Relaxed structures: P42/mnm RuO2(100) on Fm-3m Pd(110)

3 cells of RuO2(100) on 4 of Pd(110), with [01-1] along [1-10]; the film is strained by +2.3% and +0.7% in the plane and −2.3% along its normal. The learned potential PET-MAD placed the film on the substrate, for up to three pairs of terminations. DFT then relaxed up to 6 Å on each side of the interface, with the rest of the substrate held and the rest of the film rigid, and the same atoms of each slab alone.

The interface (36 O, 36 Pd and 18 Ru atoms), relaxed in r2SCAN+rVV10:
90
Lattice="5.5115 0 0 0 7.7944 0 0 0 38.4" pbc="T T F"
Pd 0.008 0 6.663
Pd 2.763 0 6.663
Pd 0.008 3.897 6.663
Pd 2.763 3.897 6.663
Pd 1.385 1.949 7.932
Pd 4.141 1.949 7.932
Pd 1.385 5.847 7.932
Pd 4.141 5.847 7.932
Pd 0.006 0.002 9.345
Pd 2.762 0.002 9.345
Pd 0.006 3.899 9.345
Pd 2.762 3.899 9.345
Pd 1.379 1.95 10.717
Pd 4.135 1.95 10.717
Pd 1.379 5.847 10.717
Pd 4.135 5.847 10.717
Pd 0 0 12.065
Pd 2.756 0 12.065
Pd 0 3.897 12.065
Pd 2.756 3.897 12.065
Pd 1.386 1.944 13.446
Pd 4.133 1.951 13.446
Pd 4.131 5.846 13.442
Pd 1.373 5.854 13.439
Pd 2.751 0 14.803
Pd 5.508 0.008 14.839
Pd 5.508 3.892 14.784
Pd 2.755 3.912 14.852
Pd 4.134 1.923 16.216
Pd 1.375 1.975 16.198
Pd 1.331 5.857 16.184
Pd 4.076 5.874 16.206
Pd 5.441 3.885 17.429
Pd 2.735 0.053 17.487
Pd 5.435 7.746 17.65
Pd 2.595 4.055 17.694
O 4.177 3.754 19.013
O 2.4 1.219 19.079
O 0.571 6.489 19.108
Ru 4.03 1.99 19.849
Ru 0.357 4.663 19.858
Ru 2.172 7.224 19.949
O 0.217 2.816 20.625
O 2.034 5.373 20.637
O 3.867 0.18 20.689
O 1.076 0.24 21.244
O 2.941 2.793 21.216
O 4.766 5.401 21.224
Ru 1.301 2.029 22.035
Ru 3.153 4.586 22.042
Ru 4.974 7.199 22.056
O 5.192 1.216 22.906
O 1.529 3.807 22.905
O 3.355 6.386 22.91
O 2.441 1.202 23.368
O 4.289 3.796 23.374
O 0.614 6.395 23.374
Ru 4.045 2.017 24.237
Ru 0.375 4.614 24.24
Ru 2.208 7.213 24.236
O 3.804 0.24 25.119
O 0.13 2.838 25.119
O 1.967 5.436 25.119
O 1.047 0.245 25.521
O 2.884 2.844 25.521
O 4.721 5.442 25.521
Ru 1.298 2.005 26.414
Ru 3.135 4.603 26.414
Ru 4.972 7.201 26.414
O 5.211 1.188 27.282
O 1.536 3.786 27.282
O 3.374 6.384 27.282
O 2.458 1.187 27.735
O 4.295 3.785 27.735
O 0.621 6.383 27.735
Ru 4.06 2.002 28.607
Ru 0.386 4.601 28.607
Ru 2.223 7.199 28.607
O 3.823 0.221 29.48
O 0.149 2.819 29.48
O 1.986 5.417 29.48
O 1.099 0.195 29.959
O 2.937 2.793 29.959
O 4.774 5.391 29.959
Ru 1.234 2.048 30.809
Ru 3.071 4.646 30.809
Ru 4.908 7.245 30.809
O 5.377 1.069 31.716
O 1.703 3.667 31.716
O 3.54 6.265 31.716

The strained slab of P42/mnm RuO2(100) alone (36 O and 18 Ru atoms), relaxed in r2SCAN+rVV10:
54
Lattice="5.5115 0 0 0 7.7944 0 0 0 25.92" pbc="T T F"
O 2.619 1.088 6.57
O 4.456 3.687 6.57
O 0.782 6.285 6.57
Ru 3.985 2.072 7.487
Ru 0.311 4.67 7.487
Ru 2.148 7.268 7.487
O 3.855 0.216 8.331
O 0.181 2.814 8.331
O 2.018 5.412 8.332
O 1.063 0.242 8.822
O 2.9 2.84 8.822
O 4.737 5.439 8.822
Ru 1.297 2.025 9.681
Ru 3.134 4.623 9.681
Ru 4.971 7.221 9.681
O 5.197 1.214 10.553
O 1.522 3.813 10.552
O 3.359 6.411 10.553
O 2.441 1.215 11.004
O 4.278 3.813 11.004
O 0.604 6.411 11.003
Ru 4.038 2.035 11.878
Ru 0.364 4.633 11.878
Ru 2.201 7.231 11.878
O 3.798 0.257 12.757
O 0.123 2.856 12.757
O 1.96 5.454 12.757
O 1.04 0.263 13.16
O 2.877 2.861 13.16
O 4.714 5.459 13.16
Ru 1.291 2.022 14.053
Ru 3.128 4.62 14.053
Ru 4.965 7.218 14.053
O 5.204 1.205 14.921
O 1.53 3.803 14.921
O 3.367 6.402 14.921
O 2.451 1.204 15.373
O 4.289 3.802 15.373
O 0.614 6.4 15.373
Ru 4.053 2.02 16.245
Ru 0.379 4.618 16.245
Ru 2.216 7.216 16.245
O 3.816 0.238 17.118
O 0.142 2.836 17.118
O 1.979 5.434 17.118
O 1.093 0.212 17.598
O 2.93 2.81 17.598
O 4.767 5.409 17.598
Ru 1.227 2.066 18.447
Ru 3.064 4.664 18.447
Ru 4.901 7.262 18.447
O 5.37 1.086 19.355
O 1.696 3.684 19.355
O 3.533 6.282 19.355
